Relaxed structures from a DFT study of N on O's site in amorphous InGaZnO4 (cooled at 3 K/ps)

They can include metastable forms and reference structures, such as a clean host or a free molecule. Learned potentials proposed many of the starting structures, and made any amorphous part.

A periodic cell (Ga24In24NO95Zn24, charge +1), relaxed in r2SCAN:
168
Lattice="12.8984 0 0 0 12.8984 0 0 0 12.8984" pbc="T T T"
O 4.33 1.987 0.22
O 1.474 2.938 0.221
Zn 3.29 6.627 0.202
O 9.677 11.959 0.194
Ga 7.842 12.159 0.333
O 11.448 1.326 0.37
Zn 8.02 6.322 0.418
O 12.674 7.073 0.385
O 7.56 4.207 0.511
O 5.773 12.027 0.498
O 11.558 4.012 0.625
Ga 10.934 7.636 0.832
O 7.582 1.01 1.032
Zn 5.795 5.001 1.118
O 9.743 6.321 1.071
O 4.849 9.43 1.253
Ga 0.973 12.229 1.303
O 6.463 6.896 1.45
O 3.933 5.188 1.524
O 7.658 10.612 1.46
In 5.494 0.872 1.585
In 12.797 2.428 1.563
In 3.141 3.241 1.599
O 12.167 11.552 1.604
Zn 10.689 12.887 1.621
O 2.604 7.633 1.697
Zn 2.984 9.479 1.843
O 1.018 5.075 1.864
O 2.437 11.31 1.868
In 8.097 2.698 2.056
Ga 5.918 10.593 2.115
Zn 10.709 4.924 2.154
O 10.745 8.869 2.211
O 0.931 0.816 2.405
In 0.656 7.171 2.381
Zn 9.05 9.813 2.393
O 6.02 3.264 2.849
N 4.767 2.333 2.908
Zn 3.502 6.438 3.031
O 9.311 3.91 3.131
O 11.665 6.443 3.086
O 5.296 12.122 3.089
O 10.236 1.167 3.155
O 12.165 3.466 3.286
O 0.588 9.086 3.266
In 11.836 10.382 3.289
In 6.759 7.551 3.395
O 2.08 3.155 3.495
Zn 3.362 11.812 3.453
Ga 0.821 4.507 3.673
O 8.752 8.339 3.803
O 6.224 9.561 3.76
O 9.848 11.154 3.752
O 7.269 1.098 3.935
Ga 10.506 7.556 3.977
O 1.782 6.18 4.062
O 3.305 9.834 4.09
Zn 8.968 0.069 4.234
Zn 0.817 0.329 4.245
Ga 11.087 2.366 4.299
O 4.795 7.02 4.291
O 7.125 5.777 4.428
Ga 6.32 2.603 4.723
In 3.461 2.333 4.821
Ga 6.134 12.583 4.757
O 2.702 0.14 4.872
O 12.885 11.454 4.875
In 8.791 4.762 5.024
Ga 4.893 9.63 5.04
In 1.447 9.689 5.033
O 11.118 8.983 5.136
O 4.923 3.841 5.218
O 12.437 1.39 5.31
Ga 5.459 5.585 5.256
O 10.167 6.331 5.41
In 9.034 9.919 5.363
O 7.665 11.668 5.393
O 5.332 1.209 5.694
O 10.438 3.441 5.678
O 0.303 4.755 5.679
O 4.932 11.421 5.678
O 7.574 3.245 5.924
Ga 1.451 6.263 5.875
O 9.646 0.611 6.108
O 0.75 7.972 6.221
In 11.509 12.475 6.201
Zn 0.562 2.762 6.414
Zn 11.382 5.059 6.381
Ga 3.372 12.088 6.391
O 2.453 2.76 6.585
O 8.032 8.644 6.675
O 5.11 8.876 6.686
Zn 9.224 2.352 6.772
O 2.972 6 6.798
Ga 11.979 8.67 6.77
O 2.269 10.623 6.76
Zn 9.101 7.122 7
O 10.126 10.946 7.014
O 5.681 5.784 7.061
In 8.283 12.262 7.32
O 8.636 5.347 7.44
Ga 5.285 1.274 7.604
O 3.797 0.195 7.841
In 6.838 4.215 7.814
In 4.338 7.249 7.795
O 10.79 7.811 7.836
Ga 6.638 9.104 7.781
In 3.34 4.137 7.892
O 12.509 2.597 8.1
O 12.698 9.786 8.093
O 12.178 12.544 8.14
O 6.917 0.724 8.187
O 5.119 3.02 8.155
Ga 1.636 9.882 8.349
O 11.406 5.138 8.402
O 8.657 2.884 8.49
O 7.155 10.727 8.459
O 1.465 4.778 8.752
O 2.674 8.348 8.948
O 5.93 7.955 9.035
In 11.049 10.979 9.027
Ga 12.56 1.096 9.159
Ga 12.757 4.06 9.162
Ga 11.387 6.843 9.27
O 9.172 12.512 9.301
In 9.313 4.706 9.39
O 3.978 5.717 9.445
Zn 2.878 12.823 9.516
O 2.284 10.927 9.737
In 1.935 6.497 9.799
In 8.131 1.409 9.88
O 7.211 4.92 9.938
O 1.296 0.926 9.957
Ga 8.088 11.101 9.99
O 0.025 7.295 10.108
O 9.912 6.503 10.288
O 9.452 9.931 10.308
O 11.324 1.333 10.501
O 3.318 2.778 10.609
In 5.927 6.541 10.566
O 4.387 0.089 10.798
O 12.406 4.095 10.947
In 3.411 9.253 10.86
O 11.954 11.209 10.948
O 6.513 2.174 11.03
O 9.007 3.228 11.1
Zn 3.718 4.546 11.146
Zn 9.142 8.098 11.071
O 5.251 10.027 11.215
Ga 4.716 1.835 11.323
Zn 1.039 11.12 11.294
O 7.325 12.08 11.339
Zn 1.777 1.821 11.575
Ga 7.132 3.845 11.583
Ga 5.447 11.75 11.6
Zn 12.004 0.092 11.846
O 2.159 5.684 11.76
O 4.364 7.534 11.752
O 7.417 7.554 11.838
Zn 12.873 8.342 11.771
In 10.895 2.886 11.875
O 5.48 4.863 11.935
O 1.599 9.354 11.921
Zn 10.484 10.539 12.13
O 10.82 8.651 12.18
O 1.044 12.719 12.426
In 0.4 4.992 12.729
Zn 5.838 8.443 12.842

A periodic cell (Ga24In24NO95Zn24, charge +1), relaxed in HSE06:
168
Lattice="12.8984 0 0 0 12.8984 0 0 0 12.8984" pbc="T T T"
O 4.357 1.956 0.248
Zn 3.236 6.649 0.18
O 9.673 11.96 0.222
O 1.493 2.937 0.251
O 11.447 1.343 0.373
Zn 8.022 6.389 0.392
O 12.667 7.08 0.387
Ga 7.844 12.161 0.359
O 7.518 4.258 0.453
O 5.776 12.028 0.521
O 11.572 4.005 0.612
Ga 10.935 7.652 0.84
Zn 5.753 5.117 1.002
O 9.748 6.329 1.019
O 7.576 1.02 1.071
O 4.847 9.439 1.256
Ga 0.965 12.226 1.328
O 6.478 6.932 1.443
O 3.912 5.184 1.489
O 7.652 10.622 1.486
Zn 10.705 0 1.631
In 5.501 0.844 1.625
In 12.804 2.426 1.557
In 3.182 3.226 1.591
O 12.168 11.543 1.627
O 2.577 7.64 1.696
O 0.99 5.103 1.863
Zn 2.991 9.481 1.853
O 2.417 11.306 1.902
In 8.012 2.801 1.951
Zn 10.701 4.934 2.113
Ga 5.918 10.582 2.132
O 10.728 8.879 2.215
O 0.905 0.814 2.423
In 0.633 7.179 2.386
Zn 9.036 9.823 2.434
N 4.793 2.33 2.907
O 6.027 3.221 2.893
Zn 3.477 6.428 3.011
O 9.277 3.909 3.051
O 11.629 6.463 3.057
O 5.297 12.101 3.111
O 10.329 1.099 3.231
O 12.192 3.444 3.288
O 0.557 9.077 3.294
In 11.819 10.38 3.3
In 6.752 7.542 3.398
O 2.12 3.176 3.471
Zn 3.367 11.803 3.472
Ga 0.837 4.499 3.657
O 8.737 8.337 3.819
O 6.2 9.536 3.764
O 9.842 11.134 3.792
O 7.261 1.037 3.992
Ga 10.486 7.558 3.982
O 1.764 6.178 4.054
O 3.293 9.826 4.115
Zn 8.981 0.07 4.257
Zn 0.812 0.313 4.261
Ga 11.155 2.329 4.32
O 4.801 6.965 4.255
O 7.149 5.792 4.444
Ga 6.341 2.562 4.744
In 3.482 2.333 4.797
Ga 6.142 12.559 4.787
O 2.701 0.141 4.879
In 8.806 4.732 4.95
O 12.862 11.444 4.892
Ga 4.886 9.64 5.049
In 1.436 9.698 5.035
O 4.946 3.817 5.218
Ga 5.477 5.557 5.232
O 11.098 8.968 5.152
O 12.472 1.381 5.361
O 10.151 6.298 5.385
In 9.043 9.916 5.396
O 7.658 11.629 5.444
O 10.436 3.429 5.638
O 5.319 1.2 5.705
O 0.302 4.761 5.679
O 4.917 11.419 5.691
O 7.592 3.26 5.905
Ga 1.433 6.275 5.86
O 9.649 0.596 6.146
O 0.746 7.986 6.207
In 11.508 12.473 6.225
Zn 0.601 2.772 6.438
Zn 11.371 5.04 6.376
Ga 3.363 12.099 6.398
O 2.492 2.792 6.554
O 8.051 8.648 6.704
O 5.127 8.868 6.679
Zn 9.226 2.359 6.758
O 2.943 6.043 6.804
Ga 11.981 8.669 6.772
O 2.256 10.634 6.759
O 5.634 5.754 7.046
Zn 9.107 7.105 6.976
O 10.134 10.949 7.046
In 8.28 12.259 7.341
O 8.631 5.347 7.456
Ga 5.274 1.29 7.605
O 3.793 0.205 7.844
In 3.377 4.183 7.828
In 6.846 4.229 7.79
In 4.34 7.259 7.778
O 10.817 7.764 7.809
Ga 6.647 9.11 7.785
O 12.558 2.586 8.122
O 5.128 3.04 8.144
O 12.697 9.78 8.099
O 6.907 0.73 8.177
O 12.172 12.545 8.156
Ga 1.635 9.886 8.344
O 11.413 5.107 8.408
O 8.651 2.899 8.477
O 7.163 10.723 8.483
O 1.493 4.757 8.754
O 2.668 8.348 8.941
O 5.923 7.95 9.017
In 11.063 10.976 9.035
Ga 12.587 1.086 9.173
Ga 12.781 4.055 9.172
Ga 11.394 6.815 9.256
O 9.142 12.548 9.322
In 9.304 4.715 9.384
O 3.971 5.731 9.42
Zn 2.903 12.815 9.531
O 2.286 10.92 9.734
In 8.116 1.44 9.845
In 1.932 6.491 9.767
O 7.207 4.935 9.92
O 1.307 0.891 9.988
Ga 8.101 11.115 10.002
O 0.027 7.278 10.088
O 9.915 6.506 10.267
O 9.473 9.953 10.294
O 11.358 1.349 10.51
In 5.914 6.554 10.548
O 3.336 2.746 10.659
O 4.412 0.077 10.818
In 3.382 9.245 10.845
O 11.952 11.226 10.95
O 6.528 2.177 11.03
O 12.425 4.099 10.953
O 9.024 3.25 11.084
Zn 3.69 4.544 11.098
Zn 9.159 8.107 11.052
O 5.203 10.02 11.245
Zn 1.035 11.128 11.294
Ga 4.739 1.815 11.356
O 7.322 12.019 11.381
Ga 7.123 3.866 11.535
Zn 1.799 1.803 11.603
Ga 5.45 11.734 11.631
O 2.138 5.689 11.733
O 4.343 7.535 11.735
O 7.403 7.581 11.799
Zn 12.864 8.32 11.757
Zn 12.017 0.107 11.857
In 10.908 2.896 11.861
O 5.46 4.877 11.878
O 1.583 9.35 11.895
Zn 10.49 10.555 12.134
O 10.811 8.662 12.187
O 1.044 12.71 12.455
In 0.404 4.994 12.736
Zn 5.807 8.505 12.78

A periodic cell (Ga24In24NO95Zn24, net moment 1 μB), relaxed in r2SCAN:
168
Lattice="12.8984 0 0 0 12.8984 0 0 0 12.8984" pbc="T T T"
Zn 5.837 8.289 0.119
Zn 3.33 6.602 0.238
O 9.693 11.948 0.161
O 4.682 2.324 0.341
O 1.469 2.932 0.252
Ga 7.855 12.176 0.316
O 11.403 1.368 0.382
O 7.685 4.236 0.403
Zn 8.013 6.27 0.423
O 12.658 7.11 0.367
O 5.822 12.187 0.55
O 11.552 4.043 0.615
Ga 10.919 7.669 0.806
O 7.794 1.014 1.036
O 9.735 6.368 1.115
Zn 5.824 4.729 1.185
O 4.837 9.513 1.194
Ga 0.958 12.238 1.343
O 7.649 10.583 1.391
O 6.437 6.8 1.477
Zn 10.631 0.011 1.61
In 12.772 2.449 1.573
O 3.949 5.109 1.554
O 12.137 11.615 1.643
In 5.727 1.087 1.738
In 3.1 3.181 1.669
O 2.65 7.666 1.697
O 0.991 5.16 1.85
In 8.371 2.777 1.913
O 2.405 11.358 2.01
Zn 3.068 9.521 2.078
Ga 5.927 10.628 2.1
Zn 10.788 5.006 2.16
O 10.734 8.898 2.182
In 0.676 7.266 2.34
O 0.913 0.852 2.441
Zn 9.014 9.788 2.36
O 6.402 3.062 2.639
N 3.885 1.508 2.864
Zn 3.458 6.393 3.022
O 10.169 1.241 3.122
O 11.717 6.495 3.119
O 5.368 12.077 3.114
O 9.443 3.971 3.156
O 0.562 9.16 3.234
Zn 3.407 12.47 3.186
O 12.156 3.508 3.281
In 11.788 10.406 3.292
In 6.728 7.519 3.407
O 2.039 3.33 3.566
Ga 0.759 4.621 3.67
O 6.201 9.52 3.734
O 9.788 11.167 3.712
O 8.739 8.322 3.775
O 7.208 0.932 3.956
Ga 10.495 7.561 3.974
O 1.731 6.275 4.068
O 3.279 9.591 4.117
Zn 8.934 0.045 4.185
Zn 0.738 0.307 4.271
Ga 11.036 2.437 4.275
O 4.77 6.932 4.27
Ga 6.341 2.558 4.526
O 7.113 5.789 4.491
In 3.32 2.261 4.849
O 4.872 3.744 4.8
Ga 6.096 12.5 4.806
O 12.801 11.46 4.899
O 2.552 0.085 4.991
In 8.772 4.756 5.02
Ga 4.86 9.619 5.013
In 1.443 9.743 5.008
O 11.066 9.009 5.125
Ga 5.407 5.456 5.155
O 12.374 1.434 5.3
In 9.005 9.91 5.337
O 10.147 6.333 5.397
O 7.62 11.566 5.444
O 5.268 1.207 5.629
O 10.397 3.443 5.71
O 0.254 4.822 5.692
O 4.881 11.374 5.717
O 7.499 3.222 5.833
Ga 1.371 6.359 5.867
O 9.584 0.583 6.069
O 0.675 8.058 6.197
In 11.467 12.515 6.216
Zn 0.523 2.814 6.398
Zn 11.346 5.076 6.388
Ga 3.319 12.046 6.413
O 2.418 2.834 6.609
O 5.14 8.826 6.648
Zn 9.121 2.316 6.704
O 8.04 8.638 6.666
Ga 11.931 8.748 6.777
O 2.232 10.585 6.791
O 2.794 6.118 6.927
O 5.388 5.528 6.994
Zn 9.096 7.118 6.982
O 10.13 10.936 7.019
In 8.26 12.223 7.317
O 8.558 5.349 7.388
Ga 5.258 1.258 7.533
In 6.796 4.172 7.788
In 4.33 7.251 7.769
O 10.781 7.798 7.813
Ga 6.64 9.099 7.755
O 3.797 0.166 7.854
In 3.364 4.213 7.869
O 6.896 0.715 8.13
O 12.503 2.607 8.104
O 5.079 2.984 8.122
O 12.151 12.571 8.145
O 12.662 9.793 8.155
O 8.594 2.884 8.427
O 11.387 5.131 8.407
Ga 1.613 9.885 8.392
O 7.13 10.71 8.463
O 1.503 4.724 8.851
O 5.992 7.859 8.954
O 2.683 8.377 9.002
In 11.02 11.009 9.039
Ga 12.575 1.107 9.168
Ga 12.76 4.064 9.17
In 9.29 4.706 9.33
Ga 11.371 6.849 9.261
O 9.142 12.503 9.295
O 3.995 5.742 9.465
Zn 2.923 12.849 9.56
In 8.103 1.405 9.835
In 1.948 6.509 9.787
O 2.258 10.972 9.751
O 7.194 4.932 9.882
O 1.309 0.94 9.964
Ga 8.034 11.097 10.003
O 0.015 7.272 10.094
O 9.873 6.51 10.246
O 9.41 9.934 10.306
O 11.341 1.342 10.512
In 5.925 6.565 10.582
O 3.327 2.791 10.748
In 3.4 9.29 10.932
O 4.312 0.166 10.97
O 6.53 2.197 10.983
O 9.034 3.24 11.012
O 12.413 4.112 10.956
O 11.928 11.231 10.952
Zn 9.107 8.093 11.059
O 5.211 10.143 11.102
Zn 3.734 4.577 11.18
Zn 1.017 11.166 11.29
O 7.302 12.11 11.334
Ga 4.756 1.897 11.456
Ga 7.147 3.872 11.519
Zn 1.75 1.845 11.576
Zn 12.862 8.351 11.735
Ga 5.418 11.803 11.689
O 2.171 5.725 11.773
O 4.388 7.566 11.792
Zn 11.957 0.096 11.883
In 10.893 2.916 11.854
O 5.52 4.891 11.937
O 7.414 7.541 11.869
O 1.553 9.389 11.909
O 10.802 8.641 12.133
Zn 10.457 10.52 12.104
O 1.008 12.735 12.465
In 0.411 5.021 12.728

A periodic cell (Ga24In24NO95Zn24, net moment 1 μB), relaxed in HSE06:
168
Lattice="12.8984 0 0 0 12.8984 0 0 0 12.8984" pbc="T T T"
Zn 3.246 6.666 0.2
O 9.697 11.948 0.197
O 4.681 2.295 0.335
O 1.478 2.933 0.276
O 11.421 1.379 0.379
O 7.581 4.316 0.365
Zn 8 6.39 0.381
O 12.646 7.118 0.368
Ga 7.867 12.185 0.351
O 11.562 4.033 0.602
O 5.822 12.194 0.576
Ga 10.915 7.685 0.815
Zn 5.737 4.999 0.984
O 9.728 6.372 1.039
O 7.793 1.028 1.069
O 4.83 9.536 1.233
O 6.428 6.894 1.422
O 7.642 10.596 1.416
Ga 0.96 12.238 1.377
O 3.899 5.135 1.506
Zn 10.67 0.024 1.615
In 12.774 2.452 1.574
O 12.15 11.586 1.649
In 5.699 1.068 1.735
In 3.13 3.186 1.651
O 2.602 7.683 1.695
In 8.221 2.884 1.822
O 0.952 5.186 1.848
Zn 10.762 5.007 2.112
Zn 3.069 9.523 2.099
Ga 5.929 10.636 2.131
O 2.389 11.356 2.067
O 10.707 8.909 2.186
In 0.638 7.273 2.348
Zn 8.992 9.799 2.41
O 0.878 0.852 2.461
O 6.354 2.912 2.715
N 3.849 1.507 2.85
O 9.395 3.956 3.05
Zn 3.418 6.403 3.003
O 11.659 6.511 3.075
O 5.402 12.106 3.138
O 10.343 1.127 3.224
Zn 3.429 12.458 3.22
O 12.175 3.491 3.291
O 0.522 9.145 3.27
In 11.77 10.403 3.299
In 6.705 7.519 3.378
O 2.085 3.377 3.545
Ga 0.765 4.617 3.658
O 6.182 9.51 3.74
O 8.715 8.316 3.794
O 9.782 11.131 3.769
Ga 10.466 7.559 3.979
O 7.294 0.87 4.115
O 1.696 6.282 4.061
O 3.265 9.548 4.144
Zn 9.015 0.043 4.22
O 4.779 6.882 4.221
Zn 0.739 0.287 4.288
Ga 11.138 2.373 4.316
O 7.132 5.786 4.447
Ga 6.364 2.488 4.579
In 3.337 2.279 4.823
O 4.908 3.715 4.842
Ga 6.137 12.465 4.849
In 8.782 4.718 4.923
O 12.781 11.446 4.914
O 2.556 0.1 5
Ga 4.851 9.623 5.019
In 1.433 9.741 5.011
Ga 5.437 5.431 5.122
O 11.048 8.981 5.147
O 12.435 1.42 5.377
O 10.123 6.29 5.367
In 9.014 9.889 5.385
O 7.595 11.472 5.545
O 5.26 1.187 5.636
O 10.393 3.424 5.657
O 0.25 4.824 5.699
O 4.856 11.373 5.705
O 7.523 3.244 5.831
Ga 1.361 6.36 5.86
O 9.61 0.558 6.138
O 0.684 8.063 6.199
In 11.482 12.495 6.253
Zn 0.57 2.823 6.437
Zn 11.326 5.049 6.384
Ga 3.315 12.064 6.415
O 2.463 2.85 6.589
O 5.155 8.828 6.642
Zn 9.128 2.321 6.693
O 8.062 8.628 6.72
Ga 11.938 8.735 6.781
O 2.216 10.607 6.783
O 2.802 6.128 6.896
O 5.408 5.548 6.963
Zn 9.104 7.088 6.962
O 10.146 10.926 7.064
In 8.267 12.213 7.35
O 8.572 5.337 7.41
Ga 5.256 1.275 7.53
In 4.334 7.253 7.732
In 3.389 4.24 7.823
In 6.812 4.195 7.758
O 10.812 7.741 7.784
Ga 6.644 9.108 7.764
O 3.804 0.174 7.855
O 6.892 0.719 8.12
O 12.555 2.595 8.134
O 5.1 3.01 8.103
O 12.666 9.781 8.159
O 12.16 12.56 8.173
O 8.602 2.894 8.426
O 11.388 5.095 8.415
Ga 1.614 9.888 8.377
O 7.132 10.701 8.513
O 1.514 4.726 8.827
O 5.946 7.882 8.95
O 2.673 8.373 8.973
In 11.046 10.996 9.055
Ga 12.601 1.095 9.185
Ga 12.779 4.063 9.182
Ga 11.378 6.817 9.247
In 9.283 4.712 9.335
O 9.116 12.541 9.324
O 3.979 5.744 9.424
Zn 2.947 12.842 9.564
O 2.285 10.952 9.743
In 8.085 1.434 9.8
In 1.939 6.509 9.752
O 7.189 4.948 9.867
O 1.315 0.887 10.002
Ga 8.064 11.111 10.025
O 0.014 7.26 10.076
O 9.878 6.513 10.229
O 9.452 9.961 10.292
O 11.374 1.354 10.524
In 5.898 6.575 10.548
O 3.332 2.747 10.764
In 3.372 9.28 10.882
O 4.356 0.135 10.968
O 6.54 2.2 10.981
O 9.041 3.27 11.024
O 12.426 4.115 10.962
Zn 9.13 8.109 11.029
O 11.945 11.246 10.961
Zn 3.675 4.561 11.119
O 5.184 10.082 11.263
Zn 1.032 11.169 11.296
O 7.302 12.038 11.388
Ga 4.771 1.873 11.458
Ga 7.128 3.892 11.477
Zn 1.77 1.806 11.616
O 2.139 5.726 11.739
O 4.346 7.564 11.746
Zn 12.85 8.335 11.724
Ga 5.43 11.779 11.729
In 10.905 2.918 11.844
O 5.47 4.902 11.85
O 7.388 7.601 11.795
Zn 11.992 0.109 11.892
O 1.546 9.376 11.87
O 10.794 8.655 12.143
Zn 10.482 10.541 12.12
O 1.035 12.724 12.498
In 0.404 5.026 12.732
Zn 5.792 8.493 12.837

A periodic cell (Ga24In24NO95Zn24, charge -1), relaxed in r2SCAN:
168
Lattice="12.8984 0 0 0 12.8984 0 0 0 12.8984" pbc="T T T"
Zn 5.828 8.313 0.149
O 9.673 11.953 0.143
Zn 3.382 6.553 0.243
O 1.459 2.909 0.269
Ga 7.84 12.194 0.332
O 11.361 1.378 0.372
O 4.892 2.47 0.376
O 7.696 4.231 0.361
O 12.658 7.103 0.364
Zn 7.953 6.258 0.47
O 11.562 4.051 0.6
O 5.836 12.24 0.588
Ga 10.915 7.66 0.801
O 7.832 1.026 1.063
Zn 5.747 4.379 1.093
O 9.725 6.357 1.076
O 4.798 9.584 1.165
Ga 0.882 12.2 1.339
O 7.631 10.594 1.405
O 3.947 5.043 1.537
O 6.452 6.938 1.482
Zn 10.609 0.01 1.607
In 12.745 2.45 1.575
O 12.064 11.543 1.569
In 3.086 3.079 1.711
O 2.672 7.643 1.687
In 5.782 1.123 1.865
In 8.443 2.806 1.878
O 0.983 5.159 1.857
Zn 10.811 5.033 2.144
Zn 3.065 9.51 2.1
Ga 5.908 10.634 2.125
O 2.306 11.317 2.05
O 10.71 8.889 2.176
In 0.696 7.263 2.334
O 0.732 0.79 2.446
Zn 8.994 9.779 2.355
O 6.543 3.166 2.676
N 3.956 1.517 2.844
Zn 3.48 6.338 2.991
Zn 3.344 12.603 2.987
O 10.159 1.256 3.125
O 9.472 4.015 3.138
O 11.72 6.518 3.106
O 0.542 9.149 3.237
O 5.291 12.013 3.166
O 12.142 3.524 3.279
In 11.772 10.4 3.28
In 6.721 7.528 3.427
O 1.98 3.271 3.59
Ga 0.766 4.611 3.676
O 9.776 11.179 3.701
O 8.739 8.335 3.788
O 6.191 9.52 3.75
O 7.157 0.911 3.914
Ga 10.496 7.572 3.971
O 1.747 6.26 4.061
O 3.267 9.519 4.136
Zn 8.901 0.054 4.171
Zn 0.757 0.312 4.29
Ga 11.055 2.432 4.281
O 4.763 6.904 4.255
Ga 6.339 2.566 4.506
O 7.142 5.87 4.601
In 3.37 2.217 4.788
O 4.893 3.754 4.812
Ga 6.045 12.493 4.814
O 12.782 11.455 4.89
O 2.541 0.092 5.011
In 8.779 4.751 4.992
Ga 4.844 9.642 5.021
In 1.436 9.773 4.997
O 11.057 9.022 5.124
Ga 5.42 5.46 5.162
O 12.376 1.438 5.314
In 8.995 9.926 5.328
O 10.158 6.332 5.386
O 7.605 11.58 5.439
O 5.304 1.199 5.671
O 10.399 3.445 5.703
O 0.263 4.832 5.698
O 7.509 3.22 5.818
O 4.876 11.363 5.785
Ga 1.37 6.381 5.851
O 9.571 0.581 6.056
O 0.669 8.076 6.179
In 11.459 12.519 6.209
Zn 0.581 2.811 6.383
Zn 11.353 5.074 6.377
Ga 3.305 12.07 6.425
O 2.473 2.846 6.563
O 5.16 8.808 6.634
Zn 9.12 2.317 6.686
O 8.06 8.656 6.681
Ga 11.93 8.761 6.77
O 2.217 10.6 6.797
O 5.349 5.511 7.008
O 2.764 6.165 6.956
Zn 9.098 7.117 6.953
O 10.122 10.945 7.017
In 8.247 12.223 7.317
O 8.568 5.35 7.377
Ga 5.264 1.261 7.557
In 3.401 4.238 7.808
In 6.806 4.175 7.777
In 4.329 7.271 7.779
O 10.79 7.789 7.796
Ga 6.645 9.105 7.751
O 3.803 0.169 7.885
O 12.543 2.602 8.088
O 5.095 2.99 8.148
O 12.144 12.573 8.14
O 6.904 0.712 8.155
O 12.655 9.795 8.162
O 8.609 2.886 8.411
O 11.414 5.126 8.399
Ga 1.611 9.9 8.4
O 7.128 10.714 8.469
O 1.548 4.694 8.861
O 5.999 7.87 8.953
O 2.685 8.394 9.015
In 11.005 11.015 9.04
Ga 12.594 1.105 9.159
Ga 12.793 4.058 9.157
Ga 11.387 6.85 9.246
In 9.311 4.713 9.307
O 9.144 12.495 9.301
O 4.007 5.76 9.462
Zn 2.954 12.858 9.599
In 8.131 1.41 9.825
In 1.96 6.504 9.769
O 2.253 10.985 9.761
O 7.217 4.953 9.855
O 1.319 0.935 9.969
Ga 8.024 11.097 10.017
O 0.03 7.273 10.081
O 9.895 6.51 10.234
O 9.403 9.931 10.306
O 11.35 1.353 10.493
In 5.938 6.586 10.589
O 3.344 2.764 10.837
O 12.443 4.112 10.945
O 11.913 11.241 10.95
O 6.558 2.21 10.952
O 9.06 3.252 10.982
In 3.388 9.293 10.961
O 4.301 0.191 11.056
Zn 3.736 4.573 11.142
Zn 9.112 8.081 11.064
O 5.188 10.175 11.096
Zn 0.999 11.177 11.284
O 7.287 12.102 11.348
Ga 4.811 1.915 11.521
Ga 7.173 3.89 11.476
Zn 1.751 1.815 11.6
Zn 12.863 8.34 11.734
Ga 5.409 11.809 11.744
In 10.911 2.932 11.834
O 2.183 5.729 11.762
O 4.396 7.578 11.803
Zn 11.921 0.101 11.881
O 5.528 4.894 11.89
O 7.422 7.543 11.859
O 1.533 9.403 11.914
O 10.811 8.641 12.129
Zn 10.456 10.517 12.12
O 0.979 12.738 12.472
In 0.441 5.012 12.729
